Relaxed structures from a DFT study of S substituting for Ir at the metastable form of the coincidence interface of IrAl(110) with O-terminated α-quartz SiO2(0001)

They can include metastable forms and reference structures, such as a clean host or a free molecule. Learned potentials proposed many of the starting structures, and made any amorphous part.

A slab (Al63Ir63O72Si30), relaxed in r2SCAN with the first 38 atoms held:
228
Lattice="0 8.4671 0 -14.9678 0 0 0 0 36.99" pbc="T T F"
Si -12.256 1.557 15.006
Si -9.775 5.786 15.06
Si -14.774 5.717 15.226
Si -7.332 1.705 15.258
Si -2.222 1.683 15.301
Si -4.748 5.97 15.283
O -13.635 0.93 15.491
O -1.036 4.882 15.821
O -11.019 5.281 15.92
O -5.954 1.797 16.132
O -8.52 5.962 16.1
O -3.39 6.124 16.163
O -8.517 1.455 16.341
O -11.308 1.643 16.339
O -3.344 1.231 16.429
O -0.981 1.627 16.401
O -5.862 5.511 16.428
O -13.757 5.891 16.5
Al -14.227 0.885 17.113
Al -2.142 5.131 17.144
Al -4.931 0.855 17.307
Al -7.631 5.021 17.32
Al -10.831 0.613 17.726
Al -10.921 5.033 17.654
Al -1.972 0.691 17.846
Al -7.91 0.736 17.88
Al -13.835 4.81 17.919
Ir -12.252 2.88 18.032
Al -4.904 4.964 17.968
Ir -9.26 7.102 18.038
Ir -6.34 2.924 18.108
Ir -0.523 2.973 18.095
Ir -9.247 3.054 18.079
Ir -3.344 3.057 18.126
Ir -12.515 7.248 18.087
Ir -3.443 7.165 18.106
Ir -0.326 7.245 18.101
Ir -6.288 7.28 18.102
O -8.827 2.95 6.511
O -11.394 7.228 6.538
O -6.113 7.229 6.506
O -13.983 2.894 6.643
O -3.606 3.05 6.627
O -1.387 7.302 6.618
O -4.646 2.227 7.548
O -7.117 6.481 7.527
O -12.216 6.388 7.646
O -2.301 6.43 7.622
O -9.702 2.215 7.652
O -14.852 2.111 7.753
Si -8.731 3.462 8.042
Si -11.307 7.661 8.094
Si -6.171 7.695 8.053
Si -13.903 3.359 8.19
Si -3.755 3.425 8.192
Si -1.389 7.649 8.197
O -6.81 0.613 8.502
O -9.349 4.847 8.516
O -12.015 0.506 8.651
O -14.563 4.718 8.696
O -4.459 4.767 8.686
O -2.092 0.485 8.784
O -7.458 3.128 8.977
O -9.996 7.358 8.99
O -12.627 3.03 9.117
O -5.003 7.325 9.104
O -0.15 7.266 9.156
O -2.623 3.029 9.272
Si -6.964 1.737 9.641
Si -9.469 5.978 9.655
Si -12.074 1.656 9.776
Si -14.565 5.89 9.802
Si -4.511 5.942 9.782
Si -2.114 1.631 9.912
O -10.606 1.929 10.392
O -5.558 2.005 10.403
O -13.079 6.162 10.367
O -8.036 6.237 10.367
O -3.054 6.184 10.442
O -0.652 1.862 10.55
O -8.055 1.228 10.714
O -10.54 5.472 10.755
O -13.096 1.18 10.943
O -0.588 5.447 11.014
O -5.55 5.531 10.953
O -3.148 1.181 11.082
Si -9.487 1.392 11.431
Si -11.978 5.676 11.453
Si -7.045 5.704 11.533
Si -4.632 1.498 11.632
Si -2.057 5.717 11.628
Si -14.518 1.444 11.661
O -9.903 8.416 12.017
O -12.435 4.27 12.088
O -7.541 4.274 12.091
O -5.275 0.184 12.309
O -2.622 4.381 12.341
O -0.019 0.107 12.434
O -9.355 2.455 12.638
O -11.88 6.8 12.605
O -14.397 2.65 12.727
O -2 6.881 12.743
O -4.549 2.643 12.771
O -7.027 6.76 12.763
Si -10.859 7.892 13.215
Si -13.34 3.73 13.311
Si -8.477 3.651 13.254
Si -6.183 7.949 13.445
Si -3.588 3.737 13.457
Si -1.029 7.919 13.506
O -11.647 0.684 13.802
O -9.444 4.783 13.837
O -14.137 4.96 13.961
O -7.189 0.518 14.16
O -1.987 0.581 14.169
O -4.54 4.838 14.159
O -12.412 3.056 14.429
O -9.993 7.245 14.4
O -7.553 3.095 14.464
O -2.668 3.043 14.6
O -5.19 7.35 14.589
O -0.245 7.177 14.692
Ir -9.373 0.672 20.049
Al -13.834 2.77 19.974
Al -10.834 2.797 20.021
Ir -12.357 4.908 20.047
Al -10.86 7.022 19.96
Al -1.871 7.025 20.028
Ir -12.334 0.679 20.075
Ir -6.381 0.695 20.11
Ir -3.387 0.686 20.081
Ir -0.397 0.719 20.089
Al -7.86 2.809 20.063
Al -4.871 2.785 20.082
Al -1.898 2.819 20.113
Ir -9.376 4.923 20.078
Ir -6.382 4.921 20.094
Ir -3.371 4.942 20.131
Ir -0.375 4.914 20.076
Al -13.868 7.047 20.098
Al -7.861 7.015 20.057
Al -4.879 7.049 20.111
Al -13.839 0.695 22.128
Al -10.872 0.683 22.133
Al -7.877 0.682 22.145
Al -1.89 0.693 22.133
Al -13.858 4.917 22.118
Al -10.85 4.921 22.122
Al -7.89 4.924 22.146
Al -4.884 4.926 22.149
Al -4.88 0.688 22.164
Ir -12.356 2.806 22.166
Ir -9.367 2.784 22.183
Ir -6.378 2.801 22.209
Ir -3.389 2.803 22.206
Ir -0.374 2.796 22.194
Al -1.868 4.927 22.158
Ir -12.347 7.019 22.172
Ir -9.379 7.042 22.185
Ir -6.384 7.031 22.205
Ir -3.374 7.037 22.21
Ir -0.39 7.047 22.183
Ir -12.354 0.68 24.262
Ir -9.368 0.678 24.293
Ir -6.386 0.675 24.287
Ir -3.38 0.679 24.278
Ir -0.378 0.677 24.265
Al -13.857 2.799 24.296
Al -10.868 2.792 24.284
Al -7.87 2.793 24.301
Al -4.87 2.797 24.319
Al -1.875 2.799 24.289
Ir -12.347 4.909 24.252
Ir -9.37 4.909 24.274
Ir -6.382 4.914 24.282
Ir -3.384 4.912 24.274
Ir -0.376 4.919 24.262
Al -13.847 7.033 24.263
Al -10.859 7.035 24.309
Al -7.892 7.032 24.301
Al -4.886 7.032 24.302
Al -1.87 7.034 24.31
Al -13.864 0.699 26.39
Al -10.865 0.679 26.434
Al -4.913 0.686 26.393
Al -1.847 0.676 26.375
Ir -12.35 2.786 26.357
Ir -9.367 2.791 26.369
Ir -6.365 2.798 26.383
Ir -3.353 2.791 26.393
Ir -0.406 2.817 26.387
Al -13.821 4.905 26.363
Al -10.864 4.918 26.407
Al -7.878 4.909 26.401
Al -4.878 4.916 26.4
Al -1.896 4.931 26.373
Ir -12.375 7.044 26.356
Ir -9.365 7.033 26.418
Ir -6.402 7.032 26.395
Ir -3.395 7.047 26.355
Ir -0.336 7.023 26.379
Al -7.86 0.685 26.451
Ir -3.393 0.61 28.39
Ir -0.414 0.681 28.444
Ir -12.403 4.832 28.427
Ir -0.361 4.931 28.39
Ir -3.347 5.044 28.426
Ir -9.394 0.703 28.518
Ir -6.284 0.722 28.545
Ir -12.367 0.799 28.483
Ir -9.291 4.866 28.466
Ir -6.437 4.861 28.455
Al -10.999 6.954 28.544
Al -4.918 6.971 28.539
Al -13.937 2.779 28.607
Al -10.844 2.889 28.56
Al -4.776 2.899 28.565
Al -1.8 7.051 28.552
Al -7.857 2.735 28.679
Ir -13.814 7.116 28.819
Al -7.856 7.205 28.821
Ir -1.936 2.806 28.856
Al -10.912 0.694 30.381
Al -2.005 0.996 30.432
Al -1.866 4.631 30.375
Al -13.839 5.361 30.404
Ir -7.864 5.469 30.441
Al -4.766 0.647 30.494

A slab (Al63Ir62O72SSi30), relaxed in r2SCAN with the first 38 atoms held:
228
Lattice="0 8.4671 0 -14.9678 0 0 0 0 36.99" pbc="T T F"
Si -12.256 1.557 15.006
Si -9.775 5.786 15.06
Si -14.774 5.717 15.226
Si -7.332 1.705 15.258
Si -2.222 1.683 15.301
Si -4.748 5.97 15.283
O -13.635 0.93 15.491
O -1.036 4.882 15.821
O -11.019 5.281 15.92
O -5.954 1.797 16.132
O -8.52 5.962 16.1
O -3.39 6.124 16.163
O -8.517 1.455 16.341
O -11.308 1.643 16.339
O -3.344 1.231 16.429
O -0.981 1.627 16.401
O -5.862 5.511 16.428
O -13.757 5.891 16.5
Al -14.227 0.885 17.113
Al -2.142 5.131 17.144
Al -4.931 0.855 17.307
Al -7.631 5.021 17.32
Al -10.831 0.613 17.726
Al -10.921 5.033 17.654
Al -1.972 0.691 17.846
Al -7.91 0.736 17.88
Al -13.835 4.81 17.919
Ir -12.252 2.88 18.032
Al -4.904 4.964 17.968
Ir -9.26 7.102 18.038
Ir -6.34 2.924 18.108
Ir -0.523 2.973 18.095
Ir -9.247 3.054 18.079
Ir -3.344 3.057 18.126
Ir -12.515 7.248 18.087
Ir -3.443 7.165 18.106
Ir -0.326 7.245 18.101
Ir -6.288 7.28 18.102
O -8.827 2.95 6.511
O -11.396 7.228 6.539
O -6.112 7.233 6.506
O -13.983 2.895 6.643
O -3.607 3.052 6.627
O -1.387 7.302 6.619
O -4.647 2.229 7.548
O -7.116 6.483 7.525
O -12.216 6.388 7.647
O -2.301 6.431 7.623
O -9.702 2.216 7.652
O -14.854 2.112 7.753
Si -8.73 3.464 8.041
Si -11.308 7.661 8.094
Si -6.171 7.697 8.052
Si -13.904 3.36 8.191
Si -3.755 3.427 8.192
Si -1.389 7.649 8.198
O -6.81 0.616 8.502
O -9.348 4.849 8.513
O -12.016 0.506 8.651
O -14.563 4.718 8.698
O -4.457 4.769 8.686
O -2.092 0.486 8.784
O -7.458 3.13 8.977
O -9.997 7.359 8.99
O -12.628 3.03 9.118
O -5.004 7.327 9.104
O -0.151 7.267 9.157
O -2.623 3.03 9.272
Si -6.964 1.74 9.642
Si -9.469 5.979 9.654
Si -12.075 1.656 9.776
Si -14.566 5.891 9.803
Si -4.511 5.945 9.783
Si -2.115 1.632 9.912
O -10.608 1.929 10.393
O -5.559 2.008 10.404
O -13.081 6.164 10.369
O -8.037 6.238 10.367
O -3.055 6.189 10.443
O -0.653 1.865 10.55
O -8.056 1.229 10.713
O -10.541 5.47 10.752
O -13.097 1.179 10.943
O -0.59 5.447 11.014
O -5.551 5.532 10.953
O -3.149 1.181 11.082
Si -9.487 1.392 11.431
Si -11.979 5.676 11.452
Si -7.046 5.705 11.533
Si -4.634 1.498 11.632
Si -2.058 5.717 11.629
Si -14.519 1.443 11.661
O -9.903 8.416 12.017
O -12.437 4.269 12.087
O -7.542 4.274 12.09
O -5.279 0.183 12.306
O -2.627 4.379 12.337
O -0.023 0.105 12.431
O -9.355 2.454 12.639
O -11.877 6.798 12.607
O -14.397 2.648 12.729
O -2.002 6.877 12.748
O -4.55 2.64 12.775
O -7.028 6.759 12.764
Si -10.858 7.891 13.215
Si -13.34 3.729 13.311
Si -8.477 3.651 13.254
Si -6.183 7.949 13.445
Si -3.589 3.735 13.457
Si -1.03 7.918 13.507
O -11.648 0.682 13.802
O -9.445 4.783 13.838
O -14.137 4.959 13.962
O -7.189 0.518 14.16
O -1.988 0.58 14.17
O -4.54 4.837 14.16
O -12.41 3.055 14.429
O -9.992 7.246 14.4
O -7.553 3.094 14.463
O -2.666 3.043 14.598
O -5.189 7.35 14.588
O -0.243 7.178 14.692
Ir -9.374 0.666 20.047
Al -13.835 2.764 19.977
Al -10.837 2.792 20.021
Al -10.863 7.016 19.958
Al -1.869 7.021 20.028
Ir -12.337 0.672 20.081
Ir -6.378 0.692 20.109
Ir -3.382 0.684 20.084
Ir -0.396 0.712 20.095
Al -7.859 2.804 20.062
Al -4.867 2.782 20.082
Al -1.895 2.814 20.116
Ir -12.359 4.902 20.051
Ir -9.378 4.92 20.074
Ir -6.381 4.918 20.091
Ir -3.367 4.938 20.132
Ir -0.372 4.909 20.079
Al -13.868 7.042 20.098
Al -7.86 7.013 20.052
Al -4.875 7.046 20.107
Al -13.84 0.689 22.136
Al -10.875 0.677 22.132
Al -7.877 0.683 22.139
Al -1.886 0.689 22.14
Al -13.86 4.906 22.125
Al -10.853 4.914 22.123
Al -7.891 4.918 22.137
Al -4.879 4.921 22.147
Al -4.873 0.688 22.161
Ir -12.355 2.798 22.175
Ir -9.372 2.78 22.176
Ir -6.373 2.8 22.204
Ir -3.385 2.8 22.213
Ir -0.371 2.79 22.202
Al -1.862 4.919 22.163
Ir -12.352 7.007 22.178
Ir -9.378 7.037 22.174
Ir -6.382 7.027 22.195
Ir -3.367 7.034 22.208
Ir -0.386 7.036 22.191
Ir -12.354 0.668 24.27
Ir -9.374 0.674 24.275
Ir -6.379 0.675 24.269
Ir -3.375 0.677 24.283
Ir -0.373 0.671 24.275
Al -13.853 2.787 24.31
Al -10.858 2.785 24.3
Al -7.873 2.792 24.279
Al -4.871 2.795 24.335
Al -1.878 2.792 24.301
Ir -12.357 4.899 24.275
Ir -9.373 4.909 24.262
Ir -6.382 4.914 24.269
Ir -3.374 4.91 24.276
Ir -0.371 4.908 24.286
Al -13.846 7.029 24.282
Al -10.865 7.032 24.291
Al -7.887 7.036 24.287
Al -4.88 7.034 24.282
Al -1.866 7.033 24.308
Ir -3.392 7.05 26.347
Al -13.857 0.68 26.423
Al -7.861 0.679 26.417
Al -4.915 0.697 26.398
Al -1.842 0.669 26.394
Ir -12.346 2.753 26.385
Ir -9.33 2.788 26.373
Ir -6.402 2.795 26.383
Ir -3.348 2.787 26.422
Ir -0.4 2.777 26.404
Al -13.82 4.897 26.403
Al -10.873 4.905 26.377
Al -7.878 4.93 26.384
Al -4.886 4.911 26.36
Al -1.883 4.923 26.384
Ir -9.387 7.049 26.368
Ir -6.376 7.049 26.359
Ir -0.34 7.036 26.383
Ir -12.367 7.061 26.388
Al -10.866 0.684 26.453
Ir -3.389 0.641 28.408
Ir -12.316 4.906 28.401
Ir -9.352 4.989 28.396
Ir -6.396 4.977 28.396
Ir -3.402 5.009 28.395
Ir -0.408 5.001 28.402
Ir -9.371 0.614 28.497
Ir -6.324 0.647 28.534
Ir -0.357 0.692 28.54
Al -1.886 7.064 28.505
Ir -12.416 0.846 28.59
Al -13.962 2.922 28.616
Al -10.74 2.871 28.565
Al -4.907 2.883 28.557
Al -10.869 6.985 28.57
Al -4.9 6.994 28.561
Al -7.852 7.061 28.606
Al -13.805 6.889 28.699
Ir -7.885 2.777 28.84
Ir -1.908 2.845 28.898
Al -1.92 4.732 30.328
S -13.853 8.415 30.343
Al -7.87 4.585 30.354
Al -4.828 0.65 30.49
Al -10.712 0.711 30.477
Al -2.137 1.108 30.504

A slab (Al63Ir63O72Si30), relaxed in r2SCAN with the first 38 atoms held:
228
Lattice="0 8.4671 0 -14.9678 0 0 0 0 36.99" pbc="T T F"
Si -12.256 1.557 15.006
Si -9.775 5.786 15.06
Si -14.774 5.717 15.226
Si -7.332 1.705 15.258
Si -2.222 1.683 15.301
Si -4.748 5.97 15.283
O -13.635 0.93 15.491
O -1.036 4.882 15.821
O -11.019 5.281 15.92
O -5.954 1.797 16.132
O -8.52 5.962 16.1
O -3.39 6.124 16.163
O -8.517 1.455 16.341
O -11.308 1.643 16.339
O -3.344 1.231 16.429
O -0.981 1.627 16.401
O -5.862 5.511 16.428
O -13.757 5.891 16.5
Al -14.227 0.885 17.113
Al -2.142 5.131 17.144
Al -4.931 0.855 17.307
Al -7.631 5.021 17.32
Al -10.831 0.613 17.726
Al -10.921 5.033 17.654
Al -1.972 0.691 17.846
Al -7.91 0.736 17.88
Al -13.835 4.81 17.919
Ir -12.252 2.88 18.032
Al -4.904 4.964 17.968
Ir -9.26 7.102 18.038
Ir -6.34 2.924 18.108
Ir -0.523 2.973 18.095
Ir -9.247 3.054 18.079
Ir -3.344 3.057 18.126
Ir -12.515 7.248 18.087
Ir -3.443 7.165 18.106
Ir -0.326 7.245 18.101
Ir -6.288 7.28 18.102
O -8.825 2.95 6.51
O -11.392 7.229 6.537
O -6.109 7.23 6.504
O -13.981 2.893 6.641
O -3.603 3.051 6.625
O -1.386 7.302 6.616
O -4.643 2.227 7.545
O -7.115 6.481 7.523
O -12.214 6.388 7.645
O -2.3 6.43 7.621
O -9.701 2.215 7.65
O -14.851 2.11 7.751
Si -8.729 3.462 8.04
Si -11.305 7.661 8.093
Si -6.169 7.695 8.05
Si -13.901 3.359 8.188
Si -3.753 3.426 8.19
Si -1.387 7.648 8.195
O -6.808 0.614 8.5
O -9.348 4.848 8.514
O -12.013 0.506 8.65
O -14.561 4.718 8.694
O -4.458 4.766 8.685
O -2.091 0.485 8.782
O -7.457 3.128 8.976
O -9.994 7.358 8.988
O -12.625 3.03 9.116
O -5.002 7.325 9.102
O -0.149 7.266 9.154
O -2.622 3.029 9.271
Si -6.963 1.737 9.639
Si -9.467 5.979 9.653
Si -12.072 1.657 9.774
Si -14.563 5.89 9.799
Si -4.51 5.942 9.781
Si -2.113 1.63 9.91
O -10.605 1.929 10.391
O -5.557 2.005 10.402
O -13.078 6.161 10.365
O -8.035 6.237 10.365
O -3.053 6.183 10.44
O -0.651 1.861 10.549
O -8.054 1.227 10.712
O -10.539 5.473 10.753
O -13.095 1.181 10.941
O -0.587 5.446 11.011
O -5.549 5.531 10.952
O -3.147 1.18 11.08
Si -9.485 1.392 11.43
Si -11.977 5.677 11.451
Si -7.044 5.705 11.532
Si -4.631 1.499 11.63
Si -2.055 5.718 11.626
Si -14.516 1.445 11.66
O -9.901 8.417 12.017
O -12.432 4.272 12.089
O -7.539 4.276 12.092
O -5.273 0.186 12.31
O -2.619 4.383 12.342
O -0.016 0.109 12.436
O -9.353 2.456 12.636
O -11.879 6.802 12.603
O -14.396 2.653 12.724
O -1.998 6.884 12.739
O -4.547 2.646 12.768
O -7.026 6.762 12.761
Si -10.858 7.893 13.214
Si -13.339 3.731 13.31
Si -8.476 3.652 13.254
Si -6.182 7.95 13.445
Si -3.587 3.738 13.456
Si -1.028 7.921 13.506
O -11.646 0.684 13.802
O -9.444 4.783 13.837
O -14.136 4.961 13.962
O -7.189 0.519 14.159
O -1.986 0.582 14.169
O -4.539 4.838 14.159
O -12.412 3.055 14.429
O -9.993 7.245 14.399
O -7.553 3.095 14.464
O -2.668 3.042 14.6
O -5.19 7.35 14.589
O -0.245 7.177 14.692
Ir -9.369 0.669 20.045
Al -13.836 2.767 19.975
Al -10.835 2.796 20.02
Ir -12.358 4.906 20.044
Al -10.861 7.019 19.957
Al -1.874 7.022 20.028
Ir -12.336 0.677 20.07
Ir -6.376 0.692 20.113
Ir -3.389 0.685 20.087
Ir -0.403 0.715 20.086
Al -7.857 2.806 20.064
Al -4.869 2.784 20.085
Al -1.901 2.816 20.117
Ir -9.372 4.922 20.074
Ir -6.379 4.919 20.096
Ir -3.372 4.938 20.137
Ir -0.378 4.912 20.073
Al -13.871 7.044 20.095
Al -7.857 7.014 20.055
Al -4.877 7.046 20.112
Al -13.844 0.694 22.119
Al -10.871 0.681 22.117
Al -7.867 0.683 22.147
Al -1.895 0.69 22.136
Al -13.864 4.91 22.117
Al -10.85 4.918 22.119
Al -7.888 4.92 22.146
Al -4.88 0.686 22.177
Ir -12.355 2.805 22.161
Ir -9.365 2.782 22.175
Ir -6.371 2.801 22.215
Ir -3.392 2.799 22.224
Ir -0.38 2.792 22.19
Al -4.879 4.921 22.16
Al -1.869 4.92 22.166
Ir -12.352 7.013 22.161
Ir -9.373 7.04 22.173
Ir -6.38 7.026 22.206
Ir -3.374 7.033 22.218
Ir -0.394 7.039 22.18
Ir -12.352 0.673 24.23
Ir -0.387 0.674 24.249
Ir -9.37 0.674 24.267
Ir -6.375 0.672 24.299
Ir -3.38 0.672 24.302
Al -13.861 2.798 24.287
Al -10.859 2.795 24.282
Al -7.869 2.792 24.289
Al -1.881 2.794 24.304
Ir -12.358 4.911 24.253
Ir -9.368 4.912 24.263
Ir -6.376 4.912 24.288
Ir -3.379 4.912 24.3
Ir -0.38 4.906 24.269
Al -13.853 7.027 24.26
Al -10.863 7.032 24.281
Al -7.879 7.035 24.299
Al -4.881 7.033 24.309
Al -1.871 7.029 24.316
Al -4.875 2.789 24.359
Al -13.863 0.681 26.32
Ir -12.355 2.766 26.331
Ir -0.346 7.019 26.341
Ir -12.358 7.07 26.336
Al -10.83 0.691 26.417
Al -7.9 0.676 26.437
Al -1.877 0.673 26.401
Ir -9.341 2.797 26.366
Ir -6.409 2.787 26.408
Ir -3.355 2.791 26.428
Ir -0.405 2.791 26.391
Al -13.818 4.915 26.384
Al -10.898 4.911 26.376
Al -7.875 4.929 26.398
Al -4.883 4.905 26.402
Al -1.873 4.92 26.41
Ir -9.383 7.041 26.367
Ir -6.373 7.047 26.389
Ir -3.39 7.043 26.393
Al -4.881 0.695 26.471
Ir -0.315 0.581 28.375
Ir -12.438 0.754 28.386
Ir -12.364 4.901 28.4
Ir -9.376 4.978 28.395
Ir -6.404 4.968 28.426
Ir -3.355 4.951 28.443
Ir -0.361 5.011 28.413
Ir -6.404 0.63 28.526
Ir -3.355 0.651 28.522
Al -10.783 2.843 28.541
Al -1.856 7.053 28.539
Ir -9.447 0.606 28.561
Al -13.963 2.85 28.608
Al -4.896 2.869 28.571
Al -10.911 6.972 28.552
Al -4.879 6.972 28.577
Al -7.897 7.053 28.632
Ir -7.913 2.771 28.828
Al -13.82 6.963 28.937
Ir -1.733 2.755 29.01
Al -1.851 4.704 30.348
Al -11.076 0.594 30.447
Al -4.894 0.649 30.392
Al -7.908 4.575 30.357
Ir -13.528 0.27 30.67
Al -0.779 1.322 30.673

A slab (Al63Ir62O72SSi30), relaxed in r2SCAN with the first 38 atoms held:
228
Lattice="0 8.4671 0 -14.9678 0 0 0 0 36.99" pbc="T T F"
Si -12.256 1.557 15.006
Si -9.775 5.786 15.06
Si -14.774 5.717 15.226
Si -7.332 1.705 15.258
Si -2.222 1.683 15.301
Si -4.748 5.97 15.283
O -13.635 0.93 15.491
O -1.036 4.882 15.821
O -11.019 5.281 15.92
O -5.954 1.797 16.132
O -8.52 5.962 16.1
O -3.39 6.124 16.163
O -8.517 1.455 16.341
O -11.308 1.643 16.339
O -3.344 1.231 16.429
O -0.981 1.627 16.401
O -5.862 5.511 16.428
O -13.757 5.891 16.5
Al -14.227 0.885 17.113
Al -2.142 5.131 17.144
Al -4.931 0.855 17.307
Al -7.631 5.021 17.32
Al -10.831 0.613 17.726
Al -10.921 5.033 17.654
Al -1.972 0.691 17.846
Al -7.91 0.736 17.88
Al -13.835 4.81 17.919
Ir -12.252 2.88 18.032
Al -4.904 4.964 17.968
Ir -9.26 7.102 18.038
Ir -6.34 2.924 18.108
Ir -0.523 2.973 18.095
Ir -9.247 3.054 18.079
Ir -3.344 3.057 18.126
Ir -12.515 7.248 18.087
Ir -3.443 7.165 18.106
Ir -0.326 7.245 18.101
Ir -6.288 7.28 18.102
O -8.825 2.95 6.511
O -11.392 7.23 6.538
O -6.11 7.229 6.506
O -13.981 2.892 6.642
O -3.604 3.049 6.627
O -1.386 7.3 6.618
O -4.644 2.225 7.548
O -7.115 6.48 7.525
O -12.213 6.388 7.646
O -2.3 6.428 7.623
O -9.7 2.214 7.651
O -14.85 2.109 7.754
Si -8.729 3.461 8.042
Si -11.304 7.661 8.095
Si -6.17 7.694 8.053
Si -13.9 3.358 8.189
Si -3.754 3.424 8.192
Si -1.387 7.647 8.197
O -6.81 0.612 8.503
O -9.348 4.846 8.517
O -12.013 0.504 8.653
O -14.559 4.717 8.695
O -4.458 4.765 8.687
O -2.091 0.484 8.783
O -7.456 3.127 8.978
O -9.993 7.358 8.989
O -12.623 3.03 9.116
O -5.003 7.323 9.105
O -0.149 7.266 9.156
O -2.622 3.027 9.273
Si -6.962 1.737 9.642
Si -9.466 5.978 9.655
Si -12.071 1.657 9.776
Si -14.563 5.89 9.801
Si -4.51 5.941 9.783
Si -2.113 1.629 9.912
O -10.603 1.929 10.392
O -5.556 2.004 10.402
O -13.078 6.162 10.367
O -8.033 6.237 10.366
O -3.053 6.183 10.441
O -0.651 1.859 10.55
O -8.052 1.228 10.717
O -10.538 5.474 10.755
O -13.093 1.183 10.944
O -0.587 5.445 11.012
O -5.548 5.529 10.955
O -3.146 1.179 11.082
Si -9.485 1.392 11.431
Si -11.977 5.677 11.453
Si -7.044 5.704 11.533
Si -4.631 1.498 11.632
Si -2.054 5.717 11.627
Si -14.515 1.445 11.661
O -9.902 8.416 12.017
O -12.432 4.271 12.09
O -7.54 4.274 12.092
O -5.274 0.185 12.31
O -2.618 4.383 12.344
O -0.013 0.109 12.438
O -9.354 2.455 12.639
O -11.879 6.802 12.605
O -14.397 2.654 12.725
O -1.997 6.885 12.739
O -4.547 2.645 12.769
O -7.026 6.76 12.763
Si -10.858 7.892 13.215
Si -13.339 3.731 13.311
Si -8.477 3.651 13.255
Si -6.182 7.95 13.446
Si -3.587 3.738 13.457
Si -1.027 7.921 13.506
O -11.646 0.685 13.802
O -9.444 4.784 13.837
O -14.136 4.962 13.961
O -7.189 0.519 14.159
O -1.986 0.582 14.168
O -4.54 4.839 14.159
O -12.412 3.056 14.43
O -9.993 7.246 14.4
O -7.553 3.095 14.465
O -2.668 3.043 14.601
O -5.19 7.351 14.59
O -0.246 7.177 14.693
Ir -9.376 0.672 20.044
Al -13.836 2.771 19.979
Al -10.84 2.799 20.022
Ir -12.361 4.908 20.044
Al -10.865 7.022 19.956
Al -7.86 7.015 20.049
Al -1.87 7.022 20.029
Ir -12.34 0.679 20.074
Ir -6.377 0.694 20.107
Ir -3.382 0.684 20.085
Ir -0.398 0.716 20.092
Al -7.86 2.808 20.064
Al -4.867 2.784 20.083
Al -1.895 2.816 20.119
Ir -9.381 4.924 20.074
Ir -6.381 4.921 20.09
Ir -3.364 4.937 20.136
Ir -0.374 4.911 20.082
Al -13.872 7.045 20.096
Al -4.872 7.046 20.108
Al -13.843 0.698 22.133
Al -10.88 0.689 22.125
Al -7.877 0.689 22.136
Al -1.887 0.689 22.145
Al -13.862 4.911 22.133
Al -10.864 4.92 22.13
Al -7.896 4.921 22.137
Al -4.878 4.919 22.147
Al -4.871 0.687 22.164
Ir -12.36 2.815 22.166
Ir -9.376 2.788 22.176
Ir -6.374 2.801 22.203
Ir -3.384 2.796 22.217
Ir -0.374 2.79 22.205
Al -1.854 4.918 22.18
Ir -12.356 7.013 22.163
Ir -9.381 7.045 22.168
Ir -6.384 7.029 22.188
Ir -3.363 7.029 22.211
Ir -0.388 7.044 22.189
Ir -12.359 0.695 24.236
Ir -9.375 0.686 24.273
Ir -6.38 0.676 24.265
Ir -3.371 0.659 24.292
Ir -0.377 0.675 24.286
Al -13.851 2.805 24.314
Al -10.878 2.803 24.306
Al -7.884 2.798 24.276
Al -4.866 2.785 24.336
Al -1.881 2.789 24.308
Ir -12.366 4.913 24.274
Ir -9.38 4.918 24.26
Ir -6.386 4.91 24.26
Ir -3.376 4.903 24.278
Ir -0.363 4.906 24.294
Al -13.852 7.026 24.27
Al -10.864 7.042 24.266
Al -7.886 7.038 24.277
Al -4.893 7.027 24.267
Al -1.85 7.021 24.326
Ir -3.421 7.017 26.33
Ir -12.344 7.102 26.296
Al -13.863 0.69 26.415
Al -10.871 0.73 26.432
Al -7.867 0.684 26.408
Al -4.918 0.688 26.404
Al -1.821 0.663 26.44
Ir -12.371 2.843 26.398
Ir -9.349 2.817 26.381
Ir -6.419 2.792 26.368
Ir -3.353 2.754 26.418
Ir -0.396 2.814 26.404
Al -10.901 4.944 26.415
Al -7.898 4.937 26.372
Al -4.897 4.886 26.35
Al -1.885 4.903 26.404
Ir -6.382 7.044 26.35
Ir -0.324 6.995 26.384
Ir -9.379 7.054 26.357
Al -13.711 4.96 26.655
Ir -3.402 0.608 28.431
Ir -3.446 4.865 28.404
Ir -9.353 4.991 28.449
Ir -6.425 4.971 28.37
Al -2.048 6.952 28.425
Ir -9.339 0.64 28.497
Ir -6.331 0.609 28.534
Ir -12.396 0.828 28.512
Al -10.834 2.892 28.502
Ir -0.462 4.979 28.482
Al -10.842 7.103 28.463
Ir -0.338 0.365 28.555
Al -14.14 2.69 28.639
Al -4.984 2.825 28.564
Al -4.899 6.937 28.556
Al -7.859 7.062 28.615
Ir -7.846 2.764 28.847
Ir -13.286 6.541 28.789
Ir -1.785 2.702 28.949
S -11.569 5.232 29.732
Al -0.093 6.969 30.329
Al -10.866 0.727 30.364
Al -7.805 4.543 30.384
Al -2.01 4.666 30.371
Al -4.81 0.586 30.487
Al -1.95 0.772 30.471
